Computed properties of SnAlAsSe (P4/mmm)

The formula and the starting structure were drawn at random, so another structure may well be more stable.

Method
PBE: plane-wave DFT (VASP), gave the structure
PET-OMat-S: machine-learned potential, relaxed for itself
r2SCAN: meta-GGA DFT (VASP), relaxed for itself
PBEsol: plane-wave DFT (GPAW), relaxed for itself

Computing times, on virtual CPUs of a shared server
Method | k-points | One run
PBE (VASP) | 9×9×6 | not given
PBEsol (GPAW) | 9×9×6 | 59 s on 2 CPUs
r2SCAN (VASP) | 9×9×6 | not given
PET-OMat-S | n/a | under 1 s on 1 CPU
One run is the wall time to compute the 4-atom cell from scratch, at fixed geometry with those k-points, plus any analysis of its bands, orbitals and charges, which differs between methods.

The density of states is a broadened average over interpolated bands, and can be 20% or more from the value at the Fermi level itself. PBE: This metal's phonons change too much with the k-mesh or smearing to give. The Fermi velocity is from interpolated bands, which at times puts it 10 to 20% too low.

Structure
The crystal is tetragonal, P4/mmm (No. 123), with a = 4.034 Å, c = 5.662 Å. Its sites are Al 1a (0, 0, 0); As 1c (1/2, 1/2, 0); Se 1b (0, 0, 1/2); Sn 1d (1/2, 1/2, 1/2).

Stability
At 0 K, PBE finds it unstable, with imaginary vibration at the zone centre (down to 43i cm⁻¹).

Properties
Property | PBE | PET-OMat-S | r2SCAN | PBEsol
Formation energy (eV/atom) | −0.212 | −0.215 | −0.234 | −0.247
Volume per atom (Å³) | 23.03 | 22.90 | 22.44 | 21.99
Bulk modulus (GPa) | 62 | 63 | n/a | n/a
Density of states at E_F (states/eV per atom) | 0.26 | n/a | 0.23 | 0.26
Shear modulus (GPa) | 36 | 37 | n/a | n/a
Debye temperature from elasticity (K) | 302 | 303 | n/a | n/a
Mean Fermi velocity (10⁵ m/s) | 9.4 | n/a | 10.4 | 9.3

It has no band gap in PBE.